Relaxed structures: Fd-3m MgAl2O4(100) on Pm-3m SrTiO3(100)

1 cell of MgAl2O4(100) on 2 of SrTiO3(100), with [01-1] along [011]; the film is strained by −3.2% and −3.2% in the plane and +3.5% along its normal. The learned potential PET-MAD placed the film on the substrate, for up to three pairs of terminations. DFT then relaxed up to 6 Å on each side of the interface, with the rest of the substrate held and the rest of the film rigid, and the same atoms of each slab alone.

The interface (18 Al, 9 Mg, 66 O, 10 Sr and 10 Ti atoms), relaxed in r2SCAN+rVV10:
113
Lattice="3.902 3.902 0 -3.902 3.902 0 0 0 51.84" pbc="T T F"
O 1.948 1.948 6.715
O 1.948 5.85 6.715
Sr -3.898 3.904 6.924
Sr 0.004 3.904 6.924
Ti -1.95 1.952 8.616
Ti 1.952 1.952 8.616
O -0.001 1.949 8.661
O -1.952 3.9 8.66
O 1.95 3.9 8.66
O -0.001 5.851 8.661
O 1.95 1.949 10.627
O 1.95 5.851 10.627
Sr -3.9 3.903 10.669
Sr 0.002 3.903 10.669
Ti -1.951 1.951 12.562
O 0 1.951 12.562
Ti 1.951 1.951 12.562
O -1.951 3.902 12.562
O 1.951 3.902 12.562
O 0 5.853 12.562
Sr 0 0 14.513
O -1.951 1.951 14.513
O 1.951 1.951 14.513
Sr 0 3.902 14.513
Ti -1.951 1.951 16.464
O 0 1.951 16.464
Ti 1.951 1.951 16.464
O -1.951 3.902 16.464
O 1.951 3.902 16.464
O 0 5.853 16.464
Sr 0 0 18.415
O -1.951 1.951 18.415
O 1.951 1.951 18.415
Sr 0 3.902 18.415
O -1.924 3.915 20.223
O 0.003 5.886 20.329
O 0.01 1.942 20.386
Ti -1.96 5.786 20.377
Ti 1.909 5.84 20.352
O 1.934 3.919 20.468
Sr -0.042 3.79 22.244
O -1.987 2.251 22.286
Sr 3.857 3.923 22.282
O -1.87 5.605 22.352
O 1.791 3.983 23.803
O 0.032 1.805 24.168
Ti 1.829 5.696 24.154
Ti -1.779 5.764 24.323
O 0.056 6.29 24.279
O -1.209 4.035 24.793
Al -0.197 2.785 25.755
O 1.566 2.647 25.937
O -1.705 1.812 26.092
Mg 2.644 3.874 26.905
O -0.289 2.961 27.725
Al -2.181 2.708 27.935
O -2.106 4.525 27.917
O -0.163 6.56 28.04
Al -0.341 4.727 28.221
O 1.59 4.755 28.285
Mg 0.776 1.844 28.965
O -2.277 2.703 29.955
O -0.183 4.862 30.04
Al 1.721 4.755 30.138
Al -0.219 6.74 30.127
O -0.295 0.796 30.246
O 1.802 2.883 30.268
Mg -1.248 3.759 31.172
O 1.805 4.688 32.059
O -0.305 6.805 32.059
Al -0.226 0.869 32.21
Al 1.725 2.82 32.209
O -0.146 2.737 32.361
O -2.255 4.855 32.361
Mg 0.748 5.745 33.252
O -0.144 0.948 34.145
O 1.641 2.74 34.144
Al -0.228 2.819 34.296
Al -2.178 4.77 34.295
O -2.096 2.899 34.445
O -0.31 4.691 34.446
Mg 2.699 3.794 35.339
O -0.305 2.903 36.23
O -2.097 4.688 36.23
Al -2.177 2.82 36.38
Al -0.226 4.771 36.381
O 1.647 4.855 36.532
O -0.146 6.639 36.532
Mg 0.748 1.843 37.423
O -2.261 2.74 38.315
O -0.144 4.85 38.316
Al 1.724 4.77 38.466
Al -0.228 6.721 38.467
O -0.31 0.789 38.617
O 1.806 2.899 38.616
Mg -1.248 3.833 39.504
O 1.798 4.689 40.397
O -0.304 6.798 40.41
Al -0.229 0.875 40.548
Al 1.749 2.816 40.534
O -0.11 2.797 40.64
O -2.272 4.89 40.733
Mg 0.644 5.639 41.623
O -0.241 1.01 42.403
Al -0.257 2.899 42.454
O -2.079 2.802 42.744
O 1.575 2.765 42.718
Al -2.314 4.769 42.823
O -0.473 4.648 42.864
Mg 2.748 4.004 43.909
Al -2.478 2.607 44.493
O -3.092 4.184 44.553
O 1.825 5.064 45.154

The strained slab of Fd-3m MgAl2O4(100) alone (18 Al, 9 Mg and 36 O atoms), relaxed in r2SCAN+rVV10:
63
Lattice="3.902 3.902 0 -3.902 3.902 0 0 0 33.6" pbc="T T F"
O 1.413 2.911 6.981
O -1.623 1.929 7.581
Al -0.052 2.553 7.612
Mg 2.474 3.848 8.208
Al -2.192 2.689 9.308
O -2.064 4.527 9.27
O -0.223 2.925 9.377
O -0.189 6.583 9.434
Al -0.319 4.745 9.681
O 1.571 4.761 9.728
Mg 0.843 1.749 10.497
O -2.305 2.728 11.401
O -0.21 4.889 11.496
Al 1.708 4.774 11.585
Al -0.233 6.753 11.592
O -0.312 0.8 11.722
O 1.793 2.898 11.737
Mg -1.252 3.755 12.63
O 1.795 4.695 13.522
O -0.315 6.812 13.523
Al -0.235 0.876 13.673
Al 1.716 2.827 13.672
O -0.156 2.744 13.824
O -2.264 4.862 13.824
Mg 0.739 5.752 14.715
O -0.154 0.955 15.608
O 1.632 2.747 15.607
Al -0.237 2.826 15.759
Al -2.187 4.777 15.758
O -2.105 2.906 15.909
O -0.319 4.698 15.909
Mg 2.689 3.801 16.802
O -0.315 2.91 17.693
O -2.107 4.695 17.693
Al -2.186 2.827 17.843
Al -0.235 4.778 17.844
O 1.637 4.862 17.995
O -0.156 6.646 17.995
Mg 0.739 1.85 18.886
O -2.27 2.747 19.778
O -0.154 4.857 19.779
Al 1.714 4.777 19.929
Al -0.237 6.728 19.93
O -0.319 0.796 20.08
O 1.797 2.906 20.079
Mg -1.257 3.84 20.967
O 1.788 4.696 21.86
O -0.313 6.805 21.873
Al -0.238 0.883 22.011
Al 1.74 2.823 21.997
O -0.119 2.804 22.104
O -2.281 4.897 22.196
Mg 0.635 5.646 23.087
O -0.25 1.017 23.866
Al -0.266 2.906 23.917
O -2.088 2.809 24.207
O 1.566 2.772 24.181
O -0.482 4.655 24.327
Al -2.323 4.776 24.286
Mg 2.739 4.011 25.372
Al -2.487 2.614 25.956
O -3.102 4.191 26.016
O 1.816 5.071 26.617

The interface (18 Al, 9 Mg, 66 O, 10 Sr and 10 Ti atoms), relaxed in r2SCAN+rVV10:
113
Lattice="3.902 3.902 0 -3.902 3.902 0 0 0 51.84" pbc="T T F"
O 0.046 1.98 6.62
O -1.913 3.937 6.614
O 1.989 3.937 6.614
O 0.046 5.881 6.62
Ti 1.89 1.905 6.708
Ti 1.89 5.806 6.708
Sr -0.035 3.886 8.448
Sr 3.867 3.886 8.448
O -1.932 1.957 8.549
O -1.932 5.859 8.549
Ti 1.908 1.948 10.516
O 0.022 1.952 10.499
O -1.923 3.902 10.5
O 1.979 3.902 10.5
Ti 1.908 5.85 10.516
O 0.022 5.854 10.499
Sr 0 0 12.438
O -1.951 1.951 12.438
O 1.951 1.951 12.438
Sr 0 3.902 12.438
Ti -1.951 1.951 14.389
O 0 1.951 14.389
Ti 1.951 1.951 14.389
O -1.951 3.902 14.389
O 1.951 3.902 14.389
O 0 5.853 14.389
Sr 0 0 16.34
O -1.951 1.951 16.34
O 1.951 1.951 16.34
Sr 0 3.902 16.34
Ti -1.951 1.951 18.291
O 0 1.951 18.291
Ti 1.951 1.951 18.291
O -1.951 3.902 18.291
O 1.951 3.902 18.291
O 0 5.853 18.291
Sr -0.003 3.906 20.207
O 1.908 5.875 20.218
Sr -0.008 7.791 20.215
O -1.896 5.848 20.25
Ti 1.917 1.923 22.146
O 0.015 1.956 22.061
O -1.979 3.931 22.218
O 1.955 3.89 22.18
O -0.023 5.83 22.275
Ti 1.953 5.84 22.274
Sr 0.052 3.846 23.956
Sr 3.819 3.827 24.012
O -1.768 1.997 24.087
O 1.727 2.067 24.313
O -0.127 5.318 25.822
Al -1.829 5.357 25.967
O -3.255 4.373 26.252
Mg 1.001 6.32 26.955
O 0.262 3.123 27.93
O -1.827 5.468 27.9
Al 0.168 1.276 28.011
O 2.172 5.155 28.123
Al 2.016 3.326 28.355
O 0.028 7.239 28.406
Mg -0.758 4.307 29.063
O 0.059 1.314 30.048
O 2.151 3.474 30.16
Al 2.12 5.346 30.234
Al 0.163 7.259 30.245
O -1.852 3.3 30.353
O 0.241 5.383 30.375
Mg 1.094 2.352 31.281
O 2.041 5.407 32.166
O 0.249 7.192 32.165
Al -1.782 3.373 32.317
Al 0.169 5.324 32.316
O 0.091 3.457 32.468
O -1.702 5.242 32.468
Mg 3.095 4.348 33.358
O -1.7 3.452 34.252
O 0.085 5.244 34.251
Al 0.168 3.372 34.402
Al -1.784 5.323 34.403
O 0.25 1.501 34.552
O 2.036 3.293 34.553
Mg 1.143 6.298 35.446
O 0.249 3.29 36.336
O -1.861 5.407 36.337
Al 0.169 1.422 36.487
Al 2.12 3.373 36.488
O 2.2 5.242 36.639
O 0.091 7.359 36.639
Mg -0.807 4.348 37.529
O 0.085 1.342 38.422
O 2.202 3.452 38.423
Al 2.119 5.323 38.574
Al 0.168 7.274 38.573
O -1.866 3.293 38.724
O 0.25 5.403 38.723
Mg 1.099 2.435 39.611
O 2.042 5.4 40.517
O 0.242 7.193 40.504
Al 0.193 5.321 40.64
Al -1.785 3.38 40.655
O -1.665 5.301 40.747
O 0.074 3.492 40.839
Mg 2.99 4.241 41.73
O -1.796 3.514 42.51
Al -1.813 5.403 42.561
O 0.02 5.269 42.824
O 0.267 1.404 42.851
Al 0.032 3.372 42.93
O 1.874 3.25 42.971
Mg 1.192 6.508 44.015
Al -0.131 1.209 44.6
O -0.746 2.787 44.659
O -3.632 3.666 45.261
